Relaxed crystal structures

NaTcO4 (P4/nbm), relaxed in r2SCAN:
{"group": "P4/nbm", "origin": 2, "cell": {"a": 6.542, "c": 4.626}, "sites": [["Na", "2a", 0.25, 0.25, 0], ["Tc", "2c", 0.75, 0.25, 0], ["O", "8m", 0.9017, 0.0983, 0.2132]]}
